Relaxed surfaces of Cs2C2N7B9 (Amm2)

Miller indices refer to the conventional cell with roughly a = 6.0 Å, b = 23.0 Å, c = 4.4 Å. A slab's termination, or an adsorbate's site, needn't be the most stable one. Unless it was free, the lattice is the bulk crystal's, which may come from another functional.

A (100) slab (36 B, 8 C, 8 Cs and 28 N atoms), relaxed in r2SCAN:
80
Lattice="8.8408 0 0 -2.2102 11.4924 0 0 0 28.4669" pbc="T T F"
Cs -0.151 2.494 8.519
Cs 2.176 8.996 8.522
B 3.179 2.553 11.127
N 3.896 3.851 11.117
B 5.366 3.865 11.131
N 6.103 5.139 11.142
B 5.362 6.393 11.132
B -1.266 7.628 11.136
N 6.107 7.64 11.115
B 5.39 8.938 11.138
N 1.68 -0.001 11.242
B 3.14 0.005 11.241
N 3.895 1.256 11.179
B 5.365 1.264 11.196
C 1.682 2.565 11.208
C 6.105 2.566 11.21
B 0.951 3.868 11.238
N 1.682 5.14 11.198
B 3.152 5.097 11.157
B 7.564 5.105 11.192
N -0.528 6.352 11.173
B 0.935 6.387 11.215
N 3.893 6.35 11.168
B 3.163 7.62 11.245
C -0.525 8.925 11.205
C 3.894 8.925 11.236
B -1.265 10.227 11.192
N 6.105 10.235 11.183
B 5.351 11.486 11.249
N 6.101 0 11.25
B 0.951 1.26 11.273
N 8.316 1.256 11.299
B 7.584 2.553 11.293
N -0.524 3.853 11.259
N 1.688 7.638 11.259
B 0.954 8.938 11.284
N 1.686 10.235 11.294
B 3.162 10.23 11.288
Cs 4.295 2.683 14.146
Cs 6.482 8.807 14.147
Cs -0.125 2.683 14.321
Cs 2.062 8.807 14.319
N 1.68 0 17.217
N 6.101 -0.001 17.225
B 7.561 0.005 17.226
N 3.896 1.256 17.168
B 5.372 1.26 17.194
B 3.164 2.553 17.174
N 3.897 3.853 17.207
B 5.371 3.868 17.229
B -1.257 7.62 17.222
N 6.108 7.638 17.208
C -0.527 8.925 17.231
B 5.375 8.938 17.183
B -1.259 10.23 17.179
N 6.107 10.235 17.173
B 0.931 11.486 17.217
B 0.944 1.264 17.271
N 8.315 1.256 17.288
C 1.684 2.566 17.257
C 6.102 2.565 17.259
B 7.6 2.553 17.34
N -0.524 3.851 17.35
B 0.945 3.865 17.336
N 1.682 5.139 17.325
B 3.144 5.105 17.275
N 6.103 5.14 17.269
B 7.572 5.097 17.31
N -0.527 6.35 17.299
B 0.941 6.393 17.335
N 3.892 6.352 17.294
B 5.355 6.387 17.252
B 3.155 7.628 17.331
B 0.97 8.938 17.329
C 3.895 8.925 17.262
N 1.685 10.235 17.284
B 3.155 10.227 17.274
N 1.687 7.64 17.352
Cs 4.27 2.494 19.948
Cs 6.596 8.996 19.945

A (131) slab (36 B, 8 C, 8 Cs and 28 N atoms), relaxed in r2SCAN with the first 27 atoms held:
80
Lattice="7.4875 0 0 -3.573 12.6774 0 0 0 28.2663" pbc="T T F"
N 3.711 0.32 12.53
B 4.151 1.706 12.513
C 5.016 4.504 12.512
B 5.45 5.936 12.524
N -1.168 8.723 12.511
B -0.741 10.144 12.528
Cs 1.03 4.293 12.778
N 3.708 2.583 13.589
B 4.136 4.008 13.607
N 5.017 6.832 13.593
B -2.037 8.226 13.59
N -1.169 11.075 13.608
B -0.727 12.463 13.586
N 2.407 0.665 14.659
B 2.84 2.069 14.659
N 3.709 4.936 14.683
B 4.156 6.334 14.661
C -2.472 9.158 14.679
B -2.038 10.587 14.69
Cs 1.03 9.09 15.012
B 1.541 0.2 15.747
C 2.406 2.998 15.746
N 3.709 7.217 15.745
B 2.84 4.43 15.758
B 4.136 8.638 15.763
N -2.471 11.491 15.765
Cs 5.908 2.787 16.012
Cs -1.095 12.145 8.061
C 3.242 11.936 8.399
N 0.495 3.435 8.47
N 1.939 7.881 8.513
B 6.754 0.605 8.719
B 0.648 4.717 8.732
B 1.895 9.172 8.686
Cs 3.962 5.684 8.829
N 1.452 10.294 9.325
B 2.05 11.668 9.315
N 6.394 1.749 9.431
B -0.542 3.098 9.404
C 0.447 5.941 9.449
B 0.878 7.382 9.428
B 5.439 1.281 10.424
N -1.103 4.054 10.395
B -0.633 5.473 10.438
N 0.233 8.311 10.399
B 0.543 9.741 10.39
N 1.434 12.585 10.36
N 4.999 2.184 11.444
B 5.454 3.58 11.431
B -0.684 7.828 11.439
C 0.081 10.684 11.425
B 0.538 12.101 11.427
N -1.132 6.432 11.453
Cs 3.745 10.53 11.629
N 1.108 1.078 16.848
N 2.411 5.331 16.822
B 2.823 6.73 16.8
N 3.7 9.585 16.818
B 4.124 10.977 16.796
B 1.552 2.497 16.861
B 2.777 9.093 17.805
N 3.614 11.869 17.843
B 0.183 0.582 17.863
N 1.099 3.438 17.944
B 1.555 4.827 17.852
C 2.331 7.675 17.853
N 2.228 10.033 18.825
N 1.057 5.772 18.916
B 1.391 7.212 18.924
Cs -2.073 7.355 18.925
B 2.628 11.428 18.866
C -0.28 1.561 18.96
B 0.155 2.994 19.016
B 1.405 9.204 19.547
B 6.314 0.709 19.668
B 0.298 4.975 19.717
Cs 2.915 1.158 19.843
N 0.763 8.123 19.921
N 2.05 12.282 19.871
N -0.339 3.904 20.078

A (010) slab (9 B, 2 C, 2 Cs and 7 N atoms), relaxed in r2SCAN with the first 6 atoms held:
20
Lattice="4.4204 0 0 0 6.0434 0 0 0 26.6144" pbc="T T F"
N 3.902 3.022 12.043
B 0.953 3.022 12.058
N 1.687 3.022 13.331
B 3.152 3.022 13.292
N 3.897 3.022 14.542
B 0.942 3.022 14.58
N 1.652 3.022 8.101
B 2.881 3.022 8.54
B 0.968 3.022 9.39
N 3.91 3.022 9.459
Cs 4.398 0 10.48
C 1.678 3.022 10.74
B 3.167 3.022 10.784
N 1.69 3.022 15.83
B 3.153 3.022 15.791
B 0.989 3.022 17.133
C 3.929 3.022 17.104
B 2.892 3.022 18.071
Cs 0.622 0 18.206
N 1.641 3.022 18.47

A (130) slab (45 B, 10 C, 10 Cs and 35 N atoms), relaxed in r2SCAN with the first 33 atoms held:
100
Lattice="4.4204 0 0 0 29.2747 0 0 0 27.5314" pbc="T T F"
N 3.897 0.627 12.147
B 0.942 0.597 12.17
Cs 4.307 5.408 12.224
B 0.952 10.349 12.176
N 3.9 10.345 12.179
B 0.967 20.118 12.167
C 3.898 20.108 12.175
N 1.692 28.891 12.944
B 3.163 28.903 12.935
N 1.685 9.357 12.958
B 3.144 9.357 12.958
N 1.692 19.098 12.972
B 3.163 19.086 12.981
B 0.952 8.365 13.74
N 3.9 8.369 13.737
Cs 4.307 13.306 13.692
B 0.942 18.117 13.745
B 0.967 27.871 13.749
C 3.898 27.881 13.741
N 3.897 18.087 13.769
C 1.688 7.342 14.548
B 3.177 7.352 14.539
N 1.687 17.136 14.519
B 3.152 17.106 14.543
B 3.162 26.857 14.548
Cs 2.097 21.917 14.596
N 1.69 26.853 14.551
N 3.902 6.332 15.344
B 0.953 16.137 15.307
N 3.902 16.125 15.317
B 0.934 25.866 15.33
N 3.895 25.866 15.33
B 0.953 6.32 15.353
N 1.638 24.966 7.944
B 2.891 24.741 8.235
N 1.661 6.089 8.698
B 2.851 5.538 8.827
B 0.963 24.034 8.834
N 1.676 15.837 8.865
B 2.911 15.429 9.01
C 3.913 24.151 9.039
B 0.965 4.847 9.21
N 3.919 4.77 9.197
Cs 0.616 19.041 9.283
Cs 0.125 8.747 9.428
N 3.924 14.596 9.385
B 0.976 14.662 9.377
N 1.677 23.04 9.729
B 3.146 23.082 9.777
B 3.175 3.618 9.889
C 1.688 3.712 9.896
N 1.688 13.511 9.922
B 3.147 13.432 9.975
B 0.932 22.106 10.545
N 3.892 22.07 10.534
B 0.953 2.605 10.61
N 3.907 2.597 10.618
B 0.955 12.387 10.565
N 3.906 12.387 10.576
Cs 1.584 26.359 10.769
C 1.689 11.32 11.291
B 3.179 11.321 11.343
B 3.157 21.114 11.348
N 1.687 1.599 11.405
B 3.154 1.606 11.37
N 1.684 21.122 11.352
Cs 2.193 1.578 15.184
B 3.156 5.37 16.136
B 3.174 15.122 16.133
N 1.689 5.327 16.161
C 1.683 15.143 16.15
N 1.686 24.908 16.156
B 3.156 24.91 16.155
B 0.948 4.352 16.945
N 3.901 4.391 16.925
B 0.946 14.058 16.909
N 3.896 14.099 16.889
B 0.966 23.892 16.958
C 3.9 23.91 16.985
N 1.692 3.308 17.635
B 3.16 3.343 17.627
N 1.667 12.994 17.585
B 3.13 13.052 17.558
N 1.682 22.763 17.641
B 3.141 22.834 17.645
Cs 4.342 27.665 17.973
Cs 4.071 8.316 18.067
B 0.982 2.099 18.17
C 3.927 2.155 18.176
B 0.955 11.801 18.214
N 3.88 11.979 18.196
Cs 0.166 17.208 18.222
B 0.956 21.611 18.183
N 3.917 21.643 18.219
N 1.651 0.814 18.534
B 2.88 1.272 18.529
B 2.9 20.808 18.545
B 2.867 11.12 18.628
N 1.659 20.397 18.631
C 1.62 10.532 18.755

A (140) slab (27 B, 6 C, 6 Cs and 21 N atoms), relaxed in r2SCAN with the first 20 atoms held:
60
Lattice="4.4204 0 0 -2.2102 16.6783 0 0 0 28.4278" pbc="T T F"
N 1.687 3.027 12.382
B 3.152 3.054 12.354
Cs -0.113 6.936 12.656
B -1.276 10.949 12.821
N 1.685 10.949 12.821
Cs -0.113 14.962 12.986
B 0.942 2.167 13.287
N 3.897 2.193 13.26
N -0.52 10.082 13.732
B 0.952 10.079 13.736
N 1.692 1.306 14.193
B 3.163 1.316 14.182
C 1.688 9.181 14.681
B 3.177 9.19 14.671
B 0.967 0.41 15.135
C 3.898 0.419 15.125
N -0.519 8.294 15.613
B 0.953 8.284 15.624
N -0.52 16.196 16.073
B 0.952 16.199 16.07
N -0.532 15.55 8.378
B 0.727 15.236 8.574
N 1.664 7.007 8.959
B -1.236 14.512 9.132
N 1.725 14.487 9.117
Cs 0.869 1.75 9.169
B 2.865 6.522 9.186
Cs 0.143 9.867 9.379
N -0.496 5.811 9.679
B 0.972 5.878 9.674
N -0.512 13.532 9.942
B 0.948 13.477 9.96
C 1.693 4.841 10.511
B 3.184 4.785 10.545
C 1.701 12.545 10.815
B -1.231 12.599 10.87
N -0.506 3.902 11.433
B 0.964 3.919 11.47
N -0.512 11.773 11.853
B 0.959 11.755 11.864
N 1.687 7.376 16.51
B 3.155 7.384 16.474
B -1.27 15.271 16.932
N 1.688 15.295 16.942
N -0.523 6.498 17.34
B 0.943 6.451 17.366
N -0.522 14.377 17.801
B 0.941 14.401 17.814
N 1.689 5.537 18.195
B 3.148 5.567 18.187
Cs 2.169 10.15 18.268
B -1.229 13.391 18.679
C 1.715 13.483 18.742
Cs -0.021 1.191 18.831
B 0.984 4.531 19.047
C -0.494 4.599 19.062
B 0.663 12.739 19.335
N -0.566 12.301 19.436
B 2.876 3.873 19.68
N 1.644 3.459 19.826

A (010) slab (18 B, 4 C, 4 Cs and 14 N atoms), relaxed in r2SCAN:
40
Lattice="4.4204 0 0 0 12.0869 0 0 0 27.8724" pbc="T T F"
N 1.692 3.022 8.032
B 2.917 3.022 8.481
B 1.006 3.022 9.324
N 3.948 3.022 9.398
N 3.91 9.065 9.484
B 0.746 9.065 9.839
Cs 4.164 0 10.423
Cs 4.164 6.044 10.423
C 1.718 3.022 10.671
B 3.207 3.022 10.727
C 1.761 9.065 10.834
B 3.24 9.065 10.789
B 0.99 3.022 11.985
N 3.941 3.022 11.989
B 0.99 9.065 12.142
N 3.944 9.065 12.112
B 3.189 3.022 13.234
N 1.727 3.022 13.258
N 1.731 9.065 13.397
B 3.195 9.065 13.364
B 0.985 3.022 14.508
N 3.941 3.022 14.475
B 0.979 9.065 14.638
N 3.937 9.065 14.615
B 3.2 3.022 15.73
N 1.733 3.022 15.761
N 1.731 9.065 15.884
B 3.2 9.065 15.887
C 3.971 3.022 17.038
B 1.03 3.022 17.083
B 0.997 9.065 17.146
C 3.928 9.065 17.201
Cs 1.954 0 17.449
Cs 1.954 6.043 17.449
B 2.956 3.022 18.033
N 1.699 3.022 18.388
N 1.738 9.065 18.474
B 3.216 9.065 18.548
B 0.706 9.065 19.391
N 3.902 9.065 19.841
